Relaxed surfaces of SrPd2In (P63/mmc)

Miller indices refer to the conventional cell with roughly a = 4.7 Å, c = 10.2 Å. A slab's termination, or an adsorbate's site, needn't be the most stable one. Unless it was free, the lattice is the bulk crystal's, which may come from another functional.

A (11-20) slab with O added as an adsorbate (8 In, 1 O, 16 Pd and 8 Sr atoms), relaxed in RPBE with the first 16 atoms held:
33
Lattice="8.1682 0 0 0 10.5152 0 0 0 22.4739" pbc="T T F"
In 0 0 6.478
Sr 2.883 2.629 6.499
In 0 5.258 6.478
Sr 5.285 7.886 6.499
Pd 5.453 0.456 6.569
Pd 5.453 4.802 6.569
Pd 2.715 5.713 6.569
Pd 2.715 10.059 6.569
Pd 1.366 0.684 8.81
Sr 6.787 2.629 8.764
Pd 1.366 4.574 8.81
Pd 6.802 5.941 8.81
Sr 1.381 7.886 8.764
Pd 6.802 9.832 8.81
In 4.084 0 8.891
In 4.084 5.258 8.891
Pd 5.489 0.452 11.139
Pd 5.489 4.806 11.139
In 0.035 5.282 11.116
In 0.035 10.491 11.116
Pd 2.757 5.837 11.224
Pd 2.757 9.936 11.224
Sr 5.423 7.886 11.349
Sr 2.828 2.629 11.408
O 4.398 2.629 13.328
Pd 6.783 5.728 13.443
Pd 6.783 10.045 13.443
Pd 1.334 0.353 13.478
Sr 6.764 2.629 13.493
Pd 1.334 4.904 13.478
Sr 1.285 7.886 13.508
In 4.094 0.329 13.626
In 4.094 4.928 13.626

A (11-20) slab with O added as an adsorbate (8 In, 1 O, 16 Pd and 8 Sr atoms), relaxed in RPBE with the first 16 atoms held:
33
Lattice="8.1682 0 0 0 10.5152 0 0 0 22.4739" pbc="T T F"
In 0 0 6.478
Sr 2.883 2.629 6.499
In 0 5.258 6.478
Sr 5.285 7.886 6.499
Pd 5.453 0.456 6.569
Pd 5.453 4.802 6.569
Pd 2.715 5.713 6.569
Pd 2.715 10.059 6.569
Pd 1.366 0.684 8.81
Sr 6.787 2.629 8.764
Pd 1.366 4.574 8.81
Pd 6.802 5.941 8.81
Sr 1.381 7.886 8.764
Pd 6.802 9.832 8.81
In 4.084 0 8.891
In 4.084 5.258 8.891
In 8.148 5.219 11.102
Pd 2.669 5.848 11.115
In 8.135 10.496 11.116
Pd 5.431 0.632 11.187
Sr 2.694 2.662 11.237
Pd 5.44 4.555 11.169
Pd 2.697 10.073 11.159
Sr 5.339 7.854 11.442
O 3.527 7.269 12.859
Pd 1.347 0.453 13.446
Pd 1.344 4.614 13.413
Pd 6.832 5.58 13.444
Sr 6.949 2.605 13.52
Sr 1.385 7.823 13.522
Pd 6.784 10.127 13.464
In 4.068 0.055 13.572
In 4.067 5.237 13.595

A (11-20) slab (8 In, 16 Pd and 8 Sr atoms), relaxed in RPBE with the first 16 atoms held:
32
Lattice="8.1682 0 0 0 10.5152 0 0 0 22.4739" pbc="T T F"
In 0 0 6.478
Sr 2.883 2.629 6.499
In 0 5.258 6.478
Sr 5.285 7.886 6.499
Pd 5.453 0.456 6.569
Pd 5.453 4.802 6.569
Pd 2.715 5.713 6.569
Pd 2.715 10.059 6.569
Pd 1.366 0.684 8.81
Sr 6.787 2.629 8.764
Pd 1.366 4.574 8.81
Pd 6.802 5.941 8.81
Sr 1.381 7.886 8.764
Pd 6.802 9.832 8.81
In 4.084 0 8.891
In 4.084 5.258 8.891
In 0.001 0.004 11.095
In 0.001 5.253 11.095
Pd 5.44 0.669 11.169
Sr 2.704 2.629 11.233
Pd 5.44 4.589 11.169
Pd 2.725 5.928 11.172
Sr 5.463 7.886 11.228
Pd 2.725 9.845 11.172
Pd 1.374 0.449 13.418
Pd 1.374 4.809 13.418
Pd 6.794 5.696 13.413
Pd 6.794 10.077 13.413
In 4.084 0.015 13.522
Sr 6.977 2.629 13.496
In 4.084 5.242 13.522
Sr 1.178 7.886 13.487
